Relaxed structures: P-3m1 MgBr2(0001) on I4/mmm K2HgO2(001)

6 cells of MgBr2(0001) on 5 of K2HgO2(001), with [11-20] along [010]; the film is strained by +0.9% and −3.0% in the plane and +1.1% along its normal. The learned potential PET-MAD placed the film on the substrate, for up to three pairs of terminations. DFT then relaxed up to 6 Å on each side of the interface, with the rest of the substrate held and the rest of the film rigid, and the same atoms of each slab alone.

The interface (36 Br, 15 Hg, 30 K, 18 Mg and 30 O atoms), relaxed in r2SCAN+rVV10:
129
Lattice="3.856 0 0 0 19.2798 0 0 0 51.2" pbc="T T F"
K 1.935 1.931 6.82
K 1.935 5.787 6.82
K 1.935 9.643 6.82
K 1.935 13.499 6.82
K 1.935 17.355 6.82
O 0.008 0.003 7.241
O 0.008 3.859 7.241
O 0.008 7.715 7.241
O 0.008 11.571 7.241
O 0.008 15.427 7.241
Hg 0.004 0.003 9.216
Hg 0.004 3.859 9.216
Hg 0.004 7.715 9.216
Hg 0.004 11.571 9.216
Hg 0.004 15.427 9.216
O 3.851 -0.001 11.187
O 3.851 3.855 11.187
O 3.851 7.711 11.187
O 3.851 11.567 11.187
O 3.851 15.423 11.187
K 1.928 1.928 11.572
K 1.928 5.784 11.572
K 1.928 9.64 11.572
K 1.928 13.496 11.572
K 1.928 17.352 11.572
K 0 0 13.811
K 0 3.856 13.811
K 0 7.712 13.811
K 0 11.568 13.811
K 0 15.424 13.811
O 1.928 1.928 14.202
O 1.928 5.784 14.202
O 1.928 9.64 14.202
O 1.928 13.496 14.202
O 1.928 17.352 14.202
Hg 1.928 1.928 16.189
Hg 1.928 5.784 16.189
Hg 1.928 9.64 16.189
Hg 1.928 13.496 16.189
Hg 1.928 17.352 16.189
O 1.928 1.928 18.175
O 1.928 5.784 18.175
O 1.928 9.64 18.175
O 1.928 13.496 18.175
O 1.928 17.352 18.175
K 0 0 18.566
K 0 3.856 18.566
K 0 7.712 18.566
K 0 11.568 18.566
K 0 15.424 18.566
K 1.928 1.928 20.805
K 1.928 5.784 20.805
K 1.928 9.64 20.805
K 1.928 13.496 20.805
K 1.928 17.352 20.805
O 0 -0.001 21.192
O 0 3.858 21.211
O 0 7.708 21.203
O 0 11.572 21.199
O 0 15.423 21.22
Hg 3.854 3.857 23.182
Hg 3.854 7.692 23.173
Hg 3.854 11.584 23.169
Hg 3.855 15.419 23.192
Hg 3.853 19.27 23.162
O 3.852 7.691 25.142
O 3.852 11.582 25.139
O 3.851 19.265 25.131
O 3.853 3.846 25.152
O 3.853 15.421 25.163
K 1.923 1.908 25.5
K 1.922 9.639 25.451
K 1.924 17.352 25.539
K 1.927 5.77 25.577
K 1.926 13.5 25.581
Br 1.988 2.974 28.744
Br 0.058 12.573 28.716
Br 1.988 15.792 28.686
Br 0.059 19.029 28.672
Br 0.057 6.168 28.767
Br 1.988 9.362 28.794
Mg 0.06 1.878 30.237
Mg 0.06 14.742 30.211
Mg 1.987 17.96 30.198
Mg 1.986 5.099 30.295
Mg 0.059 8.309 30.305
Mg 1.986 11.536 30.269
Br 1.988 0.813 31.743
Br 1.987 13.7 31.746
Br 0.059 16.9 31.717
Br 0.059 4.019 31.789
Br 1.987 7.246 31.813
Br 0.059 10.481 31.794
Br 1.989 3.043 35.032
Br 0.061 6.257 35.032
Br 1.989 9.47 35.032
Br 0.061 12.683 35.032
Br 1.989 15.896 35.032
Br 0.061 19.11 35.032
Mg 0.062 1.98 36.542
Mg 1.99 5.194 36.542
Mg 0.062 8.407 36.542
Mg 1.99 11.62 36.542
Mg 0.062 14.834 36.542
Mg 1.99 18.047 36.542
Br 1.991 0.916 38.052
Br 0.062 4.129 38.052
Br 1.991 7.342 38.052
Br 0.062 10.556 38.052
Br 1.991 13.769 38.052
Br 0.062 16.982 38.052
Br 1.986 3.071 41.359
Br 0.058 6.285 41.359
Br 1.986 9.498 41.359
Br 0.058 12.711 41.359
Br 1.986 15.925 41.359
Br 0.058 19.138 41.359
Mg 0.056 2.012 42.872
Mg 1.984 5.225 42.872
Mg 0.056 8.438 42.872
Mg 1.984 11.652 42.872
Mg 0.056 14.865 42.872
Mg 1.984 18.078 42.872
Br 1.987 0.951 44.392
Br 0.059 4.164 44.392
Br 1.987 7.377 44.392
Br 0.059 10.591 44.392
Br 1.987 13.804 44.392
Br 0.059 17.017 44.392

The strained slab of P-3m1 MgBr2(0001) alone (36 Br and 18 Mg atoms), relaxed in r2SCAN+rVV10:
54
Lattice="3.856 0 0 0 19.2798 0 0 0 28.8" pbc="T T F"
Br 2.003 2.878 6.581
Br 0.075 6.092 6.582
Br 2.005 9.309 6.575
Br 0.076 12.522 6.577
Br 2.003 15.734 6.58
Br 0.078 18.946 6.578
Mg 0.076 1.82 8.098
Mg 2.001 5.032 8.1
Mg 0.074 8.251 8.094
Mg 2.002 11.463 8.097
Mg 0.074 14.675 8.098
Mg 2.005 17.888 8.096
Br 2.007 0.759 9.61
Br 0.076 3.97 9.61
Br 2.004 7.189 9.603
Br 0.076 10.402 9.607
Br 2.004 13.615 9.607
Br 0.083 16.831 9.607
Br 2.007 3.025 12.866
Br 0.079 6.238 12.866
Br 2.007 9.451 12.866
Br 0.079 12.665 12.866
Br 2.007 15.878 12.866
Br 0.079 19.091 12.866
Mg 0.08 1.962 14.376
Mg 2.008 5.175 14.376
Mg 0.08 8.388 14.376
Mg 2.008 11.602 14.376
Mg 0.08 14.815 14.376
Mg 2.008 18.028 14.376
Br 2.009 0.897 15.886
Br 0.081 4.11 15.886
Br 2.009 7.324 15.886
Br 0.081 10.537 15.886
Br 2.009 13.75 15.886
Br 0.081 16.963 15.886
Br 2.004 3.053 19.192
Br 0.076 6.266 19.192
Br 2.004 9.479 19.192
Br 0.076 12.693 19.192
Br 2.004 15.906 19.192
Br 0.076 19.119 19.192
Mg 0.074 1.993 20.705
Mg 2.002 5.207 20.705
Mg 0.074 8.42 20.705
Mg 2.002 11.633 20.705
Mg 0.074 14.846 20.705
Mg 2.002 18.06 20.705
Br 2.005 0.932 22.225
Br 0.077 4.145 22.225
Br 2.005 7.359 22.225
Br 0.077 10.572 22.225
Br 2.005 13.785 22.225
Br 0.077 16.999 22.225
